Relaxed point defects in Si4Te5Se3 (I-4)

Each is one defect in a periodic cell, named by the atoms that it adds and removes. Nearby atoms may have rearranged, and its site needn't be the most stable one. Unless it was free, the lattice is the bulk crystal's, which may come from another functional.

Sb in place of one Te atom (SbSe12Si16Te19, charge -1), loosely relaxed in r2SCAN:
48
Lattice="-11.9161 0 0 0 -11.9161 0 0 0 20.8282" pbc="T T T"
Te -0.477 -8.988 0.026
Te -11.444 -2.915 0.014
Si -10.849 -10.449 1.455
Si -1.067 -1.456 1.451
Se -11.91 -5.955 2.511
Te -9.286 -8.775 2.582
Te -2.622 -3.14 2.575
Sb -11.909 -0.001 3.19
Si -10.82 -7.37 3.94
Si -1.091 -4.545 3.938
Se -0.379 -8.655 5.133
Se -11.533 -3.261 5.132
Se -2.678 -5.573 5.25
Se -9.233 -6.342 5.252
Si -1.381 -7.039 6.41
Si -10.532 -4.877 6.41
Te -5.958 -5.959 7.424
Te -2.859 -8.576 7.745
Te -9.054 -3.34 7.745
Se -11.914 -5.959 7.888
Si -4.391 -7.069 9.049
Si -7.521 -4.845 9.05
Te -5.432 -8.902 10.446
Te -8.905 -6.475 10.37
Te -3.008 -5.442 10.373
Te -6.484 -3.014 10.451
Si -7.069 -7.518 11.753
Si -4.845 -4.398 11.755
Se -5.956 -11.914 12.929
Te -8.579 -9.05 13.064
Te -3.337 -2.863 13.066
Te -5.958 -5.957 13.387
Si -7.042 -10.525 14.393
Si -4.872 -1.388 14.395
Se -8.649 -11.57 15.638
Se -5.607 -9.228 15.589
Se -6.308 -2.683 15.593
Se -3.265 -0.342 15.64
Si -4.552 -10.821 16.87
Si -7.365 -1.09 16.872
Te -0.005 -11.911 17.849
Te -3.078 -9.282 18.163
Te -8.843 -2.631 18.16
Se -5.958 -11.914 18.305
Si -1.559 -10.805 19.507
Si -10.359 -1.1 19.498
Te -8.982 -11.367 20.769
Te -2.944 -0.529 20.78

Sb in place of one Te atom (SbSe12Si16Te19, charge +1), loosely relaxed in r2SCAN:
48
Lattice="-11.9161 0 0 0 -11.9161 0 0 0 20.8282" pbc="T T T"
Te -11.293 -3.039 0.101
Te -0.965 -8.809 0.414
Si -11.017 -10.219 1.34
Si -1.066 -1.626 1.349
Se -11.884 -5.972 2.514
Te -9.323 -8.854 2.605
Te -2.612 -3.142 2.616
Te -11.811 -0.064 2.93
Si -10.807 -7.365 3.987
Si -1.094 -4.611 3.981
Se -0.329 -8.682 5.156
Se -9.198 -6.31 5.208
Se -2.7 -5.673 5.207
Se -11.582 -3.299 5.168
Si -1.394 -7.092 6.435
Si -10.514 -4.895 6.434
Te -5.964 -6 7.444
Te -9.048 -3.355 7.744
Te -2.857 -8.633 7.75
Se -11.91 -5.995 7.871
Si -4.389 -7.11 9.062
Si -7.521 -4.873 9.065
Te -8.902 -6.499 10.39
Te -2.999 -5.472 10.361
Te -6.466 -3.036 10.442
Te -5.439 -8.942 10.45
Si -4.826 -4.414 11.747
Si -7.059 -7.547 11.765
Se -5.94 -0.019 12.948
Te -3.286 -2.87 13.032
Te -8.585 -9.066 13.099
Te -5.924 -5.985 13.381
Si -7.055 -10.557 14.388
Si -4.817 -1.417 14.365
Se -8.635 -11.681 15.637
Se -6.208 -2.749 15.595
Se -5.673 -9.261 15.662
Se -3.246 -0.33 15.652
Si -7.297 -1.171 16.828
Si -4.589 -10.871 16.866
Te -8.823 -2.738 18.076
Te -3.134 -9.29 18.177
Te -11.537 -11.379 18.253
Se -5.957 -0.077 18.333
Si -10.155 -1.291 19.598
Si -1.689 -10.651 19.702
Sb -9.432 -10.786 20.115
Te -2.867 -0.72 20.635

Sb in place of one Te atom (SbSe12Si16Te19, atomic moments summing to 0.4 μB), relaxed in r2SCAN:
48
Lattice="-11.9161 0 0 0 -11.9161 0 0 0 20.8282" pbc="T T T"
Te -0.547 -8.972 0.092
Te -11.371 -2.939 0.088
Si -10.783 -10.358 1.36
Si -1.131 -1.553 1.36
Se -11.913 -5.956 2.512
Te -9.254 -8.755 2.589
Te -2.659 -3.159 2.587
Sb -11.912 0.001 3.082
Si -10.796 -7.339 3.951
Si -1.115 -4.574 3.951
Se -0.299 -8.656 5.167
Se -9.214 -6.267 5.215
Se -2.698 -5.646 5.215
Se -11.613 -3.257 5.167
Si -1.383 -7.062 6.419
Si -10.529 -4.85 6.419
Te -5.956 -5.955 7.419
Te -2.859 -8.585 7.757
Te -9.054 -3.328 7.757
Se -11.915 -5.956 7.868
Si -4.4 -7.067 9.058
Si -7.512 -4.845 9.058
Te -5.437 -8.914 10.437
Te -8.91 -6.474 10.361
Te -3.002 -5.44 10.364
Te -6.476 -3 10.44
Si -7.063 -7.51 11.74
Si -4.85 -4.403 11.743
Se -5.956 -11.915 12.935
Te -8.572 -9.042 13.057
Te -3.341 -2.873 13.062
Te -5.957 -5.957 13.383
Si -7.048 -10.521 14.386
Si -4.867 -1.392 14.388
Se -8.65 -11.572 15.645
Se -5.617 -9.222 15.595
Se -6.3 -2.69 15.596
Se -3.267 -0.339 15.649
Si -4.566 -10.823 16.858
Si -7.353 -1.089 16.855
Te -0.002 -11.911 17.891
Te -3.082 -9.299 18.181
Te -8.843 -2.611 18.174
Se -5.96 -11.914 18.308
Si -1.571 -10.811 19.523
Si -10.349 -1.097 19.521
Te -8.93 -11.382 20.802
Te -2.986 -0.529 20.805
